Relaxed surfaces of Ti2SbTe2 (P63/mmc)

Miller indices refer to the conventional cell with roughly a = 3.9 Å, c = 19.4 Å. A slab's termination, or an adsorbate's site, needn't be the most stable one. Unless it was free, the lattice is the bulk crystal's, which may come from another functional.

A (0001) slab with F added as an adsorbate (1 F, 6 Sb, 12 Te and 12 Ti atoms, net moment 2.2 μB), relaxed in r2SCAN with the first 15 atoms held:
31
Lattice="0 6.7589 0 -5.8534 3.3795 0 0 0 31.1164" pbc="T T F"
Te -3.902 2.253 6.077
Te 0 2.253 6.077
Te -1.951 5.632 6.077
Ti 0 0 7.693
Ti -1.951 3.379 7.693
Ti -3.902 6.759 7.693
Sb -1.951 1.126 9.366
Sb -3.902 4.506 9.366
Sb 0 4.506 9.366
Ti 0 0 11.039
Ti -1.951 3.379 11.039
Ti -3.902 6.759 11.039
Te -3.902 2.253 12.646
Te 0 2.253 12.646
Te -1.951 5.632 12.646
Te -1.995 1.152 15.997
Te -3.902 4.455 15.997
Te -5.809 7.911 15.997
Ti -0.104 0.06 17.605
Ti -1.847 3.44 17.605
Ti -3.902 6.638 17.605
Sb -3.902 2.253 19.067
Sb 0 2.253 19.404
Sb -1.951 5.632 19.404
Ti -5.532 3.194 21.13
Ti -2.273 3.194 21.13
Ti -3.902 7.131 21.13
F -3.902 2.253 22.013
Te -1.587 0.916 22.63
Te -0.364 4.296 22.63
Te -3.902 4.926 22.63

A (0001) slab with F added as an adsorbate (1 F, 6 Sb, 12 Te and 12 Ti atoms, net moment 1.6 μB), relaxed in r2SCAN with the first 15 atoms held:
31
Lattice="0 6.7589 0 -5.8534 3.3795 0 0 0 31.1164" pbc="T T F"
Te -3.902 2.253 6.077
Te 0 2.253 6.077
Te -1.951 5.632 6.077
Ti 0 0 7.693
Ti -1.951 3.379 7.693
Ti -3.902 6.759 7.693
Sb -1.951 1.126 9.366
Sb -3.902 4.506 9.366
Sb 0 4.506 9.366
Ti 0 0 11.039
Ti -1.951 3.379 11.039
Ti -3.902 6.759 11.039
Te -3.902 2.253 12.646
Te 0 2.253 12.646
Te -1.951 5.632 12.646
Te -3.929 4.521 15.993
Te -5.826 7.901 15.988
Te -1.952 7.855 15.993
Ti -1.948 3.381 17.528
Ti -3.904 6.759 17.616
Ti -0.001 6.757 17.616
Sb -3.825 2.298 19.284
Sb -0.077 2.296 19.29
Sb -1.952 5.544 19.29
Ti -5.844 3.373 20.872
Ti -3.903 6.77 20.872
Te -3.981 4.558 22.479
Te -1.945 7.791 22.479
Te -5.82 7.905 22.45
Ti -1.972 3.368 23.796
F -1.789 3.473 25.551

A (0001) slab (6 Sb, 12 Te and 12 Ti atoms, net moment 2.9 μB), relaxed in r2SCAN with the first 15 atoms held:
30
Lattice="0 6.7589 0 -5.8534 3.3795 0 0 0 31.1164" pbc="T T F"
Te -3.902 2.253 6.077
Te 0 2.253 6.077
Te -1.951 5.632 6.077
Ti 0 0 7.693
Ti -1.951 3.379 7.693
Ti -3.902 6.759 7.693
Sb -1.951 1.126 9.366
Sb -3.902 4.506 9.366
Sb 0 4.506 9.366
Ti 0 0 11.039
Ti -1.951 3.379 11.039
Ti -3.902 6.759 11.039
Te -3.902 2.253 12.646
Te 0 2.253 12.646
Te -1.951 5.632 12.646
Te -1.952 1.127 15.997
Te -3.902 4.505 15.997
Te -5.852 7.886 15.997
Ti -0.002 0.001 17.597
Ti -1.949 3.381 17.597
Ti -3.902 6.757 17.597
Sb -3.902 2.253 19.309
Sb 0 2.253 19.31
Sb -1.951 5.632 19.31
Ti -5.852 3.378 21.025
Ti -1.953 3.378 21.025
Ti -3.902 6.761 21.025
Te -1.95 1.126 22.63
Te -3.902 4.507 22.63
Te -0.001 4.505 22.63
